Relaxed point defects in Zr5Ti7O24 (Pc)

Each is one defect in a periodic cell, named by the atoms that it adds and removes. Nearby atoms may have rearranged, and its site needn't be the most stable one. Unless it was free, the lattice is the bulk crystal's, which may come from another functional.

One interstitial Co atom (CoO96Ti28Zr20, charge +4, atomic moments summing to 1 μB), loosely relaxed in r2SCAN:
145
Lattice="-10.7032 0 0.0163 -5.3497 0 -10.0206 0 -14.3918 0" pbc="T T T"
O -12.434 -7.359 -9.784
O -7.065 -7.352 -9.801
O -15.112 -7.013 -9.774
O -9.765 -7.012 -9.791
O -6.889 -2.468 -9.414
O -14.811 -11.843 -9.279
O -9.507 -11.806 -9.345
O -11.417 -9.525 -9.198
O -6.059 -9.511 -9.21
O -8.692 -4.856 -9.213
O -14.087 -4.822 -9.235
O -12.382 -2.272 -9.094
O -14.966 -2.202 -9.087
O -12.127 -11.996 -9.003
O -6.793 -11.979 -9.007
O -9.453 -2.343 -9.026
O -13.998 -9.521 -8.704
O -8.651 -9.516 -8.714
O -5.926 -4.758 -8.72
O -11.271 -4.73 -8.72
O -8.453 -0.026 -8.541
O -5.753 -14.244 -8.36
O -13.703 -0.071 -8.417
O -11.095 -0.049 -8.354
Ti -12.724 -8.331 -8.107
Ti -7.378 -8.312 -8.129
Ti -10.039 -6.027 -8.112
Ti -4.711 -6.019 -8.131
Zr -10.292 -10.698 -7.798
Zr -4.986 -10.678 -7.793
Zr -12.99 -3.898 -7.785
Zr -7.586 -3.66 -7.843
Co -12.37 -1.155 -7.652
Ti -7.398 -13.128 -7.575
Ti -12.843 -12.916 -7.575
Ti -9.677 -1.164 -7.49
Ti -4.75 -1.164 -7.526
O -11.062 -7.352 -7.282
O -5.726 -7.331 -7.298
O -13.737 -6.965 -7.293
O -8.409 -6.99 -7.303
O -8.6 -11.897 -6.885
O -11.112 -2.34 -6.864
O -14.005 -11.827 -6.804
O -5.759 -2.478 -6.79
O -13.684 -2.125 -6.773
O -12.13 -9.539 -6.688
O -6.785 -9.509 -6.712
O -9.421 -4.793 -6.713
O -4.03 -4.772 -6.72
O -11.344 -12.084 -6.55
O -8.421 -2.234 -6.568
O -5.996 -11.978 -6.486
O -12.36 -14.322 -6.229
O -9.532 -9.6 -6.191
O -4.196 -9.551 -6.204
O -12.156 -4.843 -6.188
O -6.835 -4.815 -6.226
O -6.979 -14.126 -6.023
O -9.643 -0.06 -5.9
O -4.334 -0.101 -5.888
Ti -10.789 -8.367 -5.625
Ti -5.471 -8.345 -5.635
Ti -13.451 -6.083 -5.583
Ti -8.107 -6.032 -5.63
Zr -7.836 -10.766 -5.319
Zr -13.24 -10.684 -5.218
Zr -5.228 -3.779 -5.192
Zr -10.533 -3.707 -5.222
Ti -10.749 -13.182 -5.078
Ti -5.43 -13.196 -5.07
O -12.435 -7.393 -4.771
O -7.096 -7.365 -4.795
O -9.754 -7.059 -4.793
O -4.399 -7.045 -4.81
Zr -7.871 -1.075 -4.846
Zr -2.625 -1.052 -4.82
O -9.643 -11.934 -4.365
O -4.295 -11.902 -4.361
O -12.231 -2.667 -4.385
O -6.833 -2.685 -4.279
O -11.439 -9.602 -4.197
O -6.073 -9.562 -4.216
O -8.756 -4.855 -4.213
O -3.407 -4.881 -4.211
O -12.317 -12.214 -4.124
O -4.153 -2.347 -4.055
O -6.895 -12.11 -3.999
O -9.512 -2.306 -4.044
O -8.633 -9.633 -3.709
O -3.309 -9.594 -3.671
O -11.311 -4.886 -3.689
O -5.989 -4.949 -3.652
O -11.413 -0.102 -3.657
O -6.035 -0.095 -3.571
O -8.665 -0.02 -3.271
O -3.342 -0.025 -3.259
Ti -7.388 -8.386 -3.139
Ti -2.022 -8.375 -3.098
Ti -10.039 -6.098 -3.117
Ti -4.681 -6.146 -3.111
Zr -10.309 -10.695 -2.777
Zr -5.02 -10.739 -2.79
Zr -2.274 -3.754 -2.789
Zr -7.619 -3.801 -2.735
Ti -10.234 -1.212 -2.669
Ti -4.866 -1.257 -2.596
Ti -7.493 -13.149 -2.498
Ti -2.163 -13.138 -2.529
O -11.07 -7.402 -2.278
O -5.725 -7.422 -2.289
O -3.042 -7.06 -2.277
O -8.386 -7.05 -2.286
O -11.29 -2.519 -1.905
O -8.684 -11.939 -1.792
O -3.335 -11.938 -1.817
O -5.957 -2.532 -1.775
O -6.784 -9.56 -1.695
O -1.417 -9.545 -1.685
O -9.424 -4.889 -1.701
O -4.068 -4.901 -1.702
O -6.037 -12.091 -1.56
O -11.408 -12.049 -1.63
O -8.656 -2.448 -1.506
O -3.314 -2.441 -1.536
O -9.533 -9.582 -1.19
O -4.206 -9.599 -1.199
O -1.481 -4.833 -1.189
O -6.821 -4.846 -1.13
O -1.757 -14.271 -0.973
O -4.419 -0.366 -0.972
O -9.788 -0.301 -0.987
O -7.124 -14.274 -0.902
Ti -10.784 -8.334 -0.586
Ti -5.429 -8.349 -0.595
Ti -8.116 -6.081 -0.62
Ti -2.744 -6.054 -0.606
Zr -7.881 -10.67 -0.256
Zr -2.546 -10.686 -0.252
Zr -5.055 -3.691 -0.329
Zr -10.519 -3.621 -0.302
Ti -8.256 -1.203 -0.223
Zr -10.72 -13.184 -0.06
Ti -2.735 -1.257 -0.141
Zr -5.317 -13.269 -0.046
